Relaxed surfaces of TiZnNi6 (Cmmm)

Miller indices refer to the conventional cell with roughly a = 5.0 Å, b = 7.1 Å, c = 5.0 Å. A slab's termination, or an adsorbate's site, needn't be the most stable one. Unless it was free, the lattice is the bulk crystal's, which may come from another functional.

A (110) slab (18 Ni, 3 Ti and 3 Zn atoms, net moment 5 μB), relaxed in r2SCAN with the first 8 atoms held:
24
Lattice="4.3361 0 0 0 5.0525 0 0 0 24.9842" pbc="T T F"
Ni 0.112 0 11.464
Ni 2.28 1.274 11.464
Zn 0.112 2.526 11.464
Ni 2.28 3.778 11.464
Ti 1.594 0 13.521
Ni 3.762 1.274 13.521
Ni 1.594 2.526 13.521
Ni 3.762 3.778 13.521
Zn 1.512 2.526 7.317
Ni 1.463 0 7.415
Ni 3.658 1.239 7.417
Ni 3.658 3.813 7.417
Ti 2.969 0 9.403
Ni 0.814 1.28 9.422
Ni 2.978 2.526 9.386
Ni 0.814 3.773 9.422
Zn 3.082 2.526 15.517
Ni 3.097 0 15.604
Ni 0.897 1.259 15.59
Ni 0.897 3.794 15.59
Ni 2.409 1.318 17.541
Ni 2.409 3.735 17.541
Ni 0.227 2.526 17.609
Ti 0.27 0 17.694

A (011) slab (36 Ni, 6 Ti and 6 Zn atoms, net moment 10.3 μB), relaxed in r2SCAN:
48
Lattice="5.071 0 0 0 8.6613 0 0 0 24.9774" pbc="T T F"
Ti 2.535 2.834 7.329
Zn 2.535 7.191 7.291
Ni 1.23 0.684 7.42
Ni 3.841 0.684 7.42
Ni 1.229 5.009 7.432
Ni 3.842 5.009 7.432
Ni 0 7.177 7.36
Ni 0 2.849 7.463
Ni 2.535 4.328 9.347
Ni 1.293 2.176 9.429
Ni 3.778 2.176 9.429
Ni 1.275 6.507 9.398
Ni 3.796 6.507 9.398
Ti 0 8.658 9.422
Ni 2.535 8.655 9.411
Zn 0 4.331 9.466
Ni 0 1.482 11.466
Zn 2.535 1.47 11.472
Ni 1.283 3.636 11.455
Ni 3.788 3.636 11.455
Ni 0 5.817 11.458
Ti 2.535 5.808 11.452
Ni 1.268 7.982 11.473
Ni 3.803 7.982 11.473
Ni 1.268 0.77 13.505
Ni 3.803 0.77 13.505
Ti 0 2.944 13.525
Ni 2.535 2.934 13.519
Ni 1.253 5.116 13.523
Ni 3.818 5.116 13.523
Zn 0 7.281 13.505
Ni 2.535 7.269 13.511
Zn 2.535 4.421 15.511
Ni 1.242 6.576 15.548
Ni 3.829 6.576 15.548
Ni 0 0.097 15.566
Ti 2.535 0.094 15.556
Ni 1.26 2.245 15.579
Ni 3.811 2.245 15.579
Ni 0 4.424 15.63
Ni 1.306 3.743 17.545
Ni 3.765 3.743 17.545
Ni 2.535 5.903 17.515
Ni 2.535 1.574 17.618
Ti 0 5.917 17.649
Ni 1.306 8.068 17.558
Ni 3.765 8.068 17.558
Zn 0 1.561 17.687

A (001) slab (18 Ni, 3 Ti and 3 Zn atoms, net moment 4.9 μB), relaxed in r2SCAN with the first 8 atoms held:
24
Lattice="4.3361 0 0 -1.3708 4.1137 0 0 0 28.6055" pbc="T T F"
Ni 0 0 12.403
Zn 1.483 2.057 12.403
Ni 2.168 0 13.655
Ni -0.685 2.057 13.655
Ti 0 0 14.929
Ni 1.483 2.057 14.929
Ni 2.168 0 16.203
Ni -0.685 2.057 16.203
Zn 1.483 2.057 7.411
Ni 0 0 7.465
Ni 2.168 0 8.597
Ni -0.685 2.057 8.597
Ti 0 0 9.85
Ni 1.483 2.057 9.891
Ni 2.168 0 11.152
Ni -0.685 2.057 11.152
Ni 0 0 17.45
Zn 1.483 2.057 17.464
Ni 2.168 0 18.687
Ni -0.685 2.057 18.687
Ti 0 0 19.948
Ni 1.483 2.057 20.072
Ni 2.168 0 21.128
Ni -0.685 2.057 21.128

A (010) slab (18 Ni, 3 Ti and 3 Zn atoms, net moment 4.6 μB), relaxed in r2SCAN with the first 8 atoms held:
24
Lattice="5.0525 0 0 0 5.071 0 0 0 23.4937" pbc="T T F"
Ni 1.274 1.268 10.867
Ni 3.778 1.268 10.867
Ni 1.274 3.803 10.867
Ni 3.778 3.803 10.867
Ni 0 0 12.626
Zn 2.526 0 12.626
Ti 0 2.535 12.626
Ni 2.526 2.535 12.626
Ni 1.253 1.275 7.414
Ni 3.8 1.275 7.414
Ni 1.253 3.796 7.414
Ni 3.8 3.796 7.414
Ni 2.526 0 9.041
Ti 0 0 9.095
Ni 0 2.535 9.111
Zn 2.526 2.535 9.124
Ni 1.279 1.253 14.397
Ni 3.773 1.253 14.397
Ni 1.279 3.818 14.397
Ni 3.773 3.818 14.397
Ni 0 2.535 15.963
Ti 0 0 16.091
Ni 2.526 0 16.069
Zn 2.526 2.535 16.201
